Relaxed structures: amorphous Ga17Te77Se6

A learned potential made each cell by melting and quenching, and DFT then relaxed it at 0 K.

A cell of the glass, with its volume free (Ga16Se6Te75), relaxed in r2SCAN+rVV10:
97
Lattice="15.0665 0 0 0 15.0665 0 0 0 15.0665" pbc="T T T"
Te 2.931 2.66 0.075
Te 11.674 10.451 0.473
Te 4.841 6.92 0.666
Te 0.167 7.585 0.836
Te 8.907 10.352 0.839
Te 10.544 6.335 0.927
Te 12.978 1.769 1.33
Te 10.6 14.972 1.305
Te 14.975 4.856 1.46
Te 5.511 9.479 1.538
Te 8.152 13.13 1.47
Te 6.166 0.699 1.605
Te 1.988 14.116 1.802
Ga 3.58 1.174 2.155
Te 6.464 5.317 2.219
Te 2.787 10.425 2.684
Te 12.134 8.779 2.761
Te 1.947 7.895 3.136
Ga 9.732 9.536 3.372
Te 12.758 12.757 3.464
Te 7.237 2.285 3.639
Te 10.989 4.32 3.551
Te 13.569 5.363 3.861
Ga 6.487 9.069 4.055
Se 8.457 7.802 4.269
Te 0.056 11.43 4.279
Te 2.807 4.591 4.402
Ga 1.173 13.811 4.377
Ga 5.295 5.495 4.584
Te 9.446 11.865 4.57
Te 3.243 1.887 4.675
Te 6.665 11.587 4.702
Te 8.615 0.205 4.821
Te 14.898 0.845 5.059
Te 3.659 13.721 5.21
Te 4.485 7.957 5.375
Te 12.655 14.366 5.692
Te 10.956 2.973 5.953
Se 7.056 4.82 6.014
Te 11.897 7.161 6.22
Te 1.169 6.284 6.76
Te 11.008 11.296 7.237
Te 3.597 11.662 7.215
Te 7.279 14.499 7.176
Te 14.223 8.116 7.483
Te 15.019 3.899 7.567
Te 5.988 1.867 7.711
Te 10.677 5.177 7.669
Te 6.079 8.205 7.819
Ga 6.21 5.56 8.113
Te 1.225 12.766 8.246
Te 8.553 11.077 8.419
Te 2.162 0.672 8.484
Te 12.945 1.433 8.532
Se 4.231 4.315 8.736
Te 9.678 14.652 9.232
Te 8.653 8.454 9.301
Ga 4.56 0.727 9.609
Te 0.709 10.258 9.637
Te 8.909 2.323 9.745
Te 3.432 9.565 9.654
Te 12.466 11.048 9.704
Te 8.066 5.26 10.006
Te 5.547 13.426 10.046
Te 13.691 14.222 9.954
Ga 14.862 4.472 10.093
Te 12.367 8.376 10.33
Ga 11.42 2.352 10.538
Ga 0.723 0.521 10.683
Te 12.261 4.891 10.827
Te 0.931 6.739 10.805
Ga 7.867 14.033 11.038
Ga 4.441 4.381 11.137
Se 4.992 1.977 11.664
Te 0.571 2.745 11.913
Te 10.062 8.287 11.868
Te 4.197 10.831 12.04
Te 6.375 5.817 12.102
Te 8.125 11.711 12.347
Te 1.911 14.181 12.531
Te 2.632 5.598 12.635
Se 12.044 1.243 12.677
Te 14.464 11.495 12.761
Te 10.796 12.411 12.91
Se 8.104 0.493 13.012
Ga 3.735 0.819 13.419
Te 13.561 4.881 13.445
Te 2.784 8.994 13.631
Ga 10.335 14.872 13.72
Te 12.345 7.405 14.113
Ga 7.276 13.53 14.098
Ga 11.827 3.017 14.381
Te 9.537 4.19 14.482
Te 4.77 13.652 14.516
Te 13.499 13.2 14.732
Te 0.243 0.401 14.762
Te 1.161 10.838 14.93

A cell of the glass, with its volume free (Ga18Se6Te79), relaxed in r2SCAN+rVV10:
103
Lattice="15.1851 0 0 0 15.1851 0 0 0 15.1851" pbc="T T T"
Te 12.967 4.461 0.525
Ga 1.239 12.798 0.69
Ga 14.354 6.775 0.846
Te 4.985 10.087 0.868
Te 7.536 2.35 1.218
Se 14.99 10.958 1.229
Te 12.402 8.561 1.254
Te 10.899 13.652 1.394
Ga 4.972 2.544 1.484
Te 3.679 4.9 1.508
Te 7.503 8.732 1.454
Te 13.146 0.522 1.689
Te 6.315 13.351 2.011
Te 0.399 2.634 2.07
Te 9.201 5.7 2.06
Te 9.394 10.477 2.443
Te 1.917 14.306 2.731
Te 0.473 6.823 3.165
Te 7.619 0.444 3.317
Te 5.59 5.947 3.253
Te 11.25 6.991 3.341
Te 3.555 10.523 3.314
Ga 2.507 3.418 3.434
Te 11.621 1.93 3.55
Te 12.859 13.079 3.542
Ga 4.085 13.159 3.516
Se 4.412 1.918 3.812
Ga 7.638 11.873 3.813
Te 13.702 9.09 4.364
Ga 5.827 3.73 4.719
Te 14.365 4.902 4.763
Te 8.395 3.071 4.962
Te 6.031 10.086 5.023
Te 11.668 11.037 5.003
Te 8.907 13.541 5.429
Te 15.114 13.35 5.504
Te 13.416 1.751 5.576
Te 1.849 4.575 5.711
Te 8.023 6.652 5.743
Te 1.637 11.083 6.005
Te 4.65 14.097 5.952
Se 3.711 7.87 6.494
Te 8.502 9.256 6.646
Se 4.878 4.165 6.844
Te 14.953 9.219 6.837
Ga 5.62 6.451 6.894
Te 1.669 1.807 7.026
Ga 5.63 11.903 6.986
Ga 8.888 2.553 7.484
Te 13.21 12.744 7.564
Te 12.198 7.471 7.748
Te 11.82 4.629 7.831
Te 11.321 1.415 7.866
Te 8.035 12.525 7.889
Te 2.165 14.139 7.926
Te 0.314 5.919 8.579
Ga 4.092 8.788 8.656
Se 4.327 11.144 8.827
Te 7.343 0.981 9.062
Te 9.268 4.542 9.205
Te 3.162 2.469 9.349
Te 11.321 10.705 9.447
Te 6.052 7.139 9.478
Te 8.359 8.731 9.473
Te 14.975 13.576 9.686
Ga 13.713 4.451 9.793
Te 14.249 1.841 9.885
Te 2.648 5.275 9.945
Te 4.159 14.483 10.1
Te 6.503 3.347 10.243
Te 12.658 8.482 10.364
Te 1.002 10.969 10.358
Te 10.871 13.553 10.414
Te 10.001 1.131 10.552
Te 2.367 8.292 10.683
Te 6.731 11.392 11.119
Ga 1.335 1.802 11.205
Se 12.847 5.454 11.751
Te 1.965 14.535 11.991
Te 8.681 6.796 12.141
Te 12.588 1.411 12.376
Te 14.338 10.655 12.38
Te 5.923 13.685 12.5
Te 5.127 2.281 12.706
Te 4.275 8.306 12.693
Te 4.61 5.253 12.805
Ga 9.94 12.954 12.822
Te 8.578 10.747 13.04
Te 1.124 3.475 13.234
Ga 13.627 3.756 13.212
Te 9.336 3.822 13.377
Te 8.354 14.997 13.463
Te 6.778 6.439 14.131
Te 10.651 7.894 14.11
Te 2.924 11.548 14.228
Te 1.026 7.367 14.344
Te 12.021 12.465 14.356
Te 15.135 14.627 14.366
Ga 0.766 9.949 14.462
Te 10.619 1.617 14.593
Te 3.898 0.824 15.031
Ga 10.608 5.436 15.006
Ga 1.367 1.556 15.081

A cell of the glass, with its volume free (Ga16Se6Te75), relaxed in r2SCAN+rVV10:
97
Lattice="15.0224 0 0 0 15.0224 0 0 0 15.0224" pbc="T T T"
Ga 8.616 1.258 0.14
Te 7.097 7.275 0.105
Te 4.68 5.88 0.181
Te 2.568 2.132 0.284
Te 6.291 0.008 0.415
Te 5.322 2.727 0.391
Te 10.64 11.666 0.483
Te 6.865 11.179 0.618
Te 12.938 3.768 0.829
Te 14.847 7.659 0.915
Te 14.593 11.531 0.975
Te 8.314 3.697 1.131
Te 2.297 11.621 1.082
Te 12.126 7.307 1.169
Te 14.44 1.468 1.504
Te 10.262 14.92 1.723
Te 5.233 9.626 2.273
Ga 4.287 5.908 2.802
Te 11.188 2.801 2.994
Te 1.352 14.077 3.088
Se 2.888 7.753 3.31
Te 13.914 10.427 3.447
Te 9.305 9.021 3.551
Te 3.213 3.649 3.659
Te 8.303 0.182 3.755
Te 5.79 2.375 3.844
Ga 13.44 1.567 3.884
Te 10.691 5.559 3.88
Se 6.484 6.051 3.965
Te 14.93 5.383 4.081
Ga 6.814 8.495 4.099
Te 4.27 11.499 4.411
Ga 14.593 12.722 4.521
Te 9.382 11.497 4.732
Te 12.574 14.352 5.012
Te 2.474 0.288 5.288
Ga 1.873 6.879 5.282
Ga 12.787 6.253 5.392
Te 9.857 1.608 5.556
Te 14.814 2.967 5.676
Te 12.581 8.687 6.144
Te 9.32 4.626 6.169
Ga 5.821 5.284 6.232
Te 5.474 9.568 6.203
Te 3.168 4.912 6.498
Te 6.173 2.678 6.593
Se 1.66 8.676 6.788
Te 3.493 13.092 6.814
Te 0.474 11.899 6.879
Te 9.238 7.37 7.098
Ga 7.128 11.329 7.417
Te 6.306 13.81 7.361
Te 12.577 4.628 7.511
Te 9.691 10.997 7.455
Te 13.431 0.705 7.576
Ga 14.569 8.162 7.78
Te 6.571 7.029 8.064
Te 13.925 13.251 8.703
Te 14.706 5.788 8.848
Te 9.286 14.846 9.043
Te 3.495 6.376 9.112
Te 9.305 2.571 9.232
Te 3.542 10.834 9.244
Te 2.706 15 9.552
Te 10.556 5.844 9.721
Te 14.463 9.936 9.778
Te 14.598 2.263 9.934
Te 4.485 3.925 10.019
Te 6.126 11.489 10.022
Ga 2.76 12.783 10.869
Te 5.816 0.912 10.994
Te 10.369 10.093 11.076
Te 8.93 7.671 11.159
Ga 7.746 2.543 11.397
Ga 1.47 1.184 11.464
Te 11.829 13.562 11.541
Te 12.526 2.44 11.742
Te 6.113 9.226 11.732
Ga 9.381 14.467 11.662
Te 6.61 4.85 11.861
Te 12.242 5.169 11.938
Te 12.865 9.225 11.987
Te 0.418 12.375 12.031
Te 1.762 6.374 12.086
Te 1.45 9.162 12.288
Te 2.8 3.166 12.611
Se 8.055 12.799 12.688
Se 9.48 1.599 12.925
Ga 6.138 14.221 12.873
Se 4.118 12.836 12.999
Te 0.556 14.744 13.438
Ga 5.148 10.704 13.68
Te 8.88 5.428 13.974
Te 12.375 13.494 14.246
Te 10.814 9.086 14.459
Te 0.679 5.423 14.588
Te 3.058 9.259 14.652

A cell of the glass, with its volume free (Ga18Se6Te79), relaxed in r2SCAN+rVV10:
103
Lattice="15.2612 0 0 0 15.2612 0 0 0 15.2612" pbc="T T T"
Ga 1.377 4.69 -0.001
Te 6.537 6.026 0.037
Ga 13.405 14.29 0.002
Te 10.765 14.195 0.103
Te 11.542 5.322 0.344
Te 4.678 0.381 0.651
Ga 10.817 1.543 0.781
Te 3.857 4.389 0.808
Se 14.541 7.862 0.994
Te 1.77 0.664 1.16
Se 8.595 2.355 1.299
Te 5.081 9.327 1.662
Ga 13.717 5.7 1.86
Te 12.509 10.831 1.933
Se 0.291 4.257 2.037
Ga 1.523 8.207 2.047
Te 8.501 8.843 2.056
Te 14.226 0.189 2.244
Te 7.636 14.211 2.601
Te 10.911 12.964 2.733
Te 11.096 8.54 2.897
Te 12.081 1.774 3.048
Te 1.107 10.61 3.01
Te 6.537 5.018 3.633
Ga 3.644 10.568 3.571
Te 2.851 6.581 3.663
Te 6.654 1.191 4.043
Te 9.268 4.868 4.252
Te 12.714 5.747 4.265
Te 7.113 12.123 4.346
Te 2.914 2.771 4.639
Te 4.448 12.809 4.601
Te 15.05 13.086 5.034
Te 1.711 0.009 5.29
Te 6.619 8.72 5.347
Te 3.738 8.537 5.43
Te 14.816 7.009 5.46
Te 14.296 9.825 5.492
Te 9.694 9.182 5.848
Te 5.273 4.598 6.064
Te 11.307 12.344 6.116
Te 1.144 4.232 6.193
Ga 9.478 6.534 6.293
Te 13.05 14.462 6.297
Te 14.139 2.639 6.377
Te 9.96 2.67 6.533
Te 6.326 0.528 6.722
Te 8.74 14.282 6.784
Te 1.529 11.059 7.001
Te 6.931 6.686 7.301
Ga 12.067 3.864 7.708
Te 11.505 6.373 7.873
Ga 1.924 14.843 7.942
Te 12.762 10.398 7.985
Te 1.737 7.156 8.339
Te 3.524 12.64 8.314
Te 10.49 0.644 8.553
Te 3.274 1.726 8.609
Te 9.047 9.336 8.684
Te 6.821 10.921 8.715
Ga 15.022 11.675 8.916
Ga 8.141 13.085 9.185
Te 7.978 3.871 9.293
Te 15.074 14.24 9.379
Te 14.965 5.938 9.735
Te 4.052 6.074 9.688
Te 1.077 2.835 9.823
Te 12.546 2.6 10.019
Te 6.462 14.995 9.954
Ga 8.443 1.44 10.201
Te 13.558 8.375 10.337
Te 10.411 12.98 10.497
Te 0.462 10.165 10.984
Te 3.964 9.432 11.086
Te 3.151 12.053 11.209
Te 6.46 4.77 11.48
Te 10.067 10.403 11.518
Ga 2.397 3.744 11.852
Te 10.07 5.722 11.893
Te 4.678 2.356 11.982
Ga 10.903 3.22 11.995
Te 2.736 0.016 12.19
Te 3.13 6.183 12.318
Se 9.33 1.454 12.406
Te 6.236 9.34 12.683
Te 6.949 13.828 12.876
Te 13.804 0.268 13.017
Te 13.11 11.12 13.033
Te 12.296 6.661 13.201
Se 0.646 3.291 13.444
Ga 4.494 14.098 13.778
Ga 0.972 0.903 13.938
Te 0.546 6.992 14.016
Te 12.45 2.808 14.285
Te 10.594 10.726 14.264
Te 7.688 3.576 14.425
Se 3.424 12.051 14.372
Ga 5.056 2.624 14.598
Ga 5.441 10.809 14.729
Te 8.711 7.82 14.765
Te 2.924 8.418 15.139
Te 14.745 12.066 15.082
Te 7.587 12.292 15.159

A cell of the glass, with its volume free (Ga16Se6Te75), relaxed in r2SCAN+rVV10:
97
Lattice="15.0428 0 0 0 15.0428 0 0 0 15.0428" pbc="T T T"
Ga 10.764 4.29 0.114
Te 4.108 10.639 0.216
Se 1.515 1.534 0.524
Te 0.09 8.899 0.699
Te 14.813 12.928 1.029
Ga 2.103 14.311 0.994
Te 6.192 14.879 1.041
Te 12.959 3.02 1.137
Te 4.372 3.518 1.099
Te 8.147 9.114 1.246
Te 10.748 14.111 1.356
Te 6.565 11.407 1.519
Te 10.128 6.284 1.646
Te 6.558 5.077 1.827
Ga 2.223 4.928 2.135
Te 12.107 9.65 2.27
Ga 12.251 0.811 2.546
Te 2.641 10.705 2.681
Te 4.865 1.41 3.002
Te 3.021 7.211 3.008
Te 14.471 14.664 3.187
Te 3.02 13.382 3.283
Te 8.389 14.476 3.379
Te 9.967 4.265 3.571
Te 1.022 3.245 3.701
Te 12.787 4.279 3.795
Ga 5.288 6.256 3.818
Te 13.905 8.069 3.758
Te 10.173 10.256 4.203
Te 7.124 7.849 4.813
Te 11.918 12.367 4.782
Te 11.84 1.677 4.996
Te -0.001 10.297 5.009
Te 5.52 12.089 5.263
Te 6.311 14.726 5.373
Te 10.169 14.323 5.674
Te 4.683 4.455 5.789
Ga 2.044 4.261 5.851
Te 8.547 3.743 6.506
Te 10.653 7.2 6.618
Te 0.126 13.587 6.592
Ga 8.117 6.318 6.697
Te 2.853 8.22 6.82
Te 0.721 6.269 6.852
Te 7.409 10.754 6.914
Te 2.637 14.384 7.317
Te 13.412 4.186 7.36
Te 1.483 2.307 7.507
Te 13.983 9.704 7.47
Ga 4.432 6.274 7.703
Te 3.693 11.795 7.756
Te 10.378 9.88 8.069
Te 6.918 2.739 8.585
Se 6.664 6.884 8.636
Ga 1.181 9.122 8.743
Te 11.916 6.099 8.8
Te 11.57 14.524 8.791
Te 7.39 12.716 8.896
Te 14.167 12.969 9.175
Te 12.724 2.252 9.277
Te 9.992 12.219 9.713
Ga 2.644 2.868 9.764
Se 3.684 5.155 9.787
Te 1.803 11.389 9.912
Ga 6.132 4.908 10.001
Te 14.855 0.628 10.282
Te 4.324 0.885 10.276
Te 8.815 1.859 10.473
Te 0.243 7.372 10.535
Te 11.047 8.813 10.658
Se 4.051 8.476 10.821
Te 13.635 9.615 11.373
Se 0.986 2.969 11.585
Te 5.153 10.556 11.808
Te 7.574 9.305 12.124
Se 6.661 4.861 12.288
Ga 2.165 8.062 12.283
Te 9.37 14.34 12.338
Ga 8.742 3.703 12.401
Te 1.159 14.011 12.421
Te 11.127 4.934 12.611
Te 12.155 12.211 12.775
Te 4.577 1.38 12.967
Ga 1.896 1.407 13.216
Te 12.834 1.363 13.522
Te 1.312 10.243 13.511
Te 3.174 6.12 13.656
Te 10.921 7.889 13.716
Ga 13.864 14.003 13.819
Te 7.805 12.849 14.082
Te 6.96 7.645 14.219
Te 4.098 13.697 14.248
Ga 10.428 0.633 14.322
Te 13.731 6.884 14.495
Te 10.384 10.66 14.6
Te 0.974 4.932 14.825
Te 8.738 2.581 14.859

A cell of the glass, with its volume free (Ga18Se6Te79), relaxed in r2SCAN+rVV10:
103
Lattice="15.2582 0 0 0 15.2582 0 0 0 15.2582" pbc="T T T"
Se 12.381 5.199 0.026
Te 11.801 11.23 0.051
Se 7.924 13.645 0.098
Te 8.617 2.55 0.328
Te 4.906 8.366 0.661
Te 8.723 10.165 0.914
Ga 11.109 6.904 1.108
Te 12.995 8.803 1.233
Te 6.285 1.724 1.848
Te 2.313 2.111 1.793
Te 6.695 6.117 1.815
Te 1.567 9.908 1.89
Te 1.94 7.162 2.094
Te 11.232 14.78 2.143
Te 0.14 14.466 2.171
Ga 9.966 1.817 2.497
Te 14.544 6.422 2.628
Te 5.898 12.825 2.714
Te 12.227 3.24 3.068
Te 14.017 12.245 3.192
Se 10.438 6.168 3.349
Ga 13.826 1.073 3.424
Ga 8.258 7.187 3.619
Te 8.454 9.889 3.731
Te 8.364 13.701 3.796
Te 0.517 2.95 3.984
Te 4.966 5.704 4.066
Se 8.443 2.448 4.186
Te 4.643 8.952 4.416
Te 4.606 1.955 4.619
Te 11.072 10.128 4.645
Te 1.913 14.136 4.554
Te 4.721 11.755 4.912
Ga 11.47 7.596 5.074
Te 14.059 7.34 5.308
Ga 2.125 1.446 5.351
Ga 14.809 13.135 5.511
Se 10.927 14.853 5.725
Te 11.864 3.584 5.794
Te 7.242 6.045 5.812
Te 13.46 0.198 5.916
Ga 9.847 1.821 6.008
Te 1.855 10.071 6.019
Te 1.734 5.597 6.286
Te 7.667 14.135 6.403
Ga 5.538 0.392 6.467
Ga 6.006 8.37 6.573
Te 7.601 10.392 7.085
Te 10.18 6.656 7.22
Te 3.368 14.256 7.324
Ga 2.063 7.945 7.498
Te 15.112 11.487 7.48
Te 4.018 4.309 7.583
Te 1.732 1.287 7.923
Te 15.168 3.975 8.019
Te 8.602 2.911 8.118
Ga 9.387 8.928 8.289
Te 13.034 7.522 8.415
Te 6.07 1.867 8.625
Te 4.52 7.371 8.596
Te 11.707 10.098 8.968
Te 13.299 14.286 9.146
Te 3.676 11.734 9.257
Te 0.417 8 9.57
Te 6.465 12.424 9.551
Te 11.537 2.837 9.697
Te 10.731 15.091 9.714
Te 9.635 12.411 9.874
Ga 0.874 5.38 10.027
Te 3.303 4.509 10.379
Te 14.238 2.325 10.482
Te 8.374 8.496 10.739
Te 4.049 9.373 10.731
Te 6.738 4.824 10.996
Ga 6.519 10.306 11.193
Te 1.319 13.536 11.327
Ga 10.839 9.519 11.514
Te 13.844 13.228 11.727
Te 5.815 14.392 11.714
Te 8.058 0.881 11.893
Te 14.646 4.665 12.026
Te 9.295 5.518 11.988
Te 1.816 0.926 12.064
Te 12.029 7.343 12.124
Te 10.538 3.052 12.292
Te 14.956 10.002 12.439
Te 10.57 11.838 12.613
Te 5.734 3.09 12.94
Te 5.402 7.088 13.474
Se 6.568 10.638 13.5
Te 0.604 7.572 13.589
Te 3.656 4.945 13.706
Te 14.967 0.956 13.893
Ga 6.11 12.944 13.959
Ga 9 0.213 14.308
Ga 13.387 7.195 14.339
Te 14.522 11.754 14.538
Te 11.621 15.242 14.677
Te 3.012 10.3 14.767
Te 0.767 3.224 15.014
Te 4.46 0.943 15.129
Te 8.952 7.621 15.066
Te 3.76 13.185 15.162
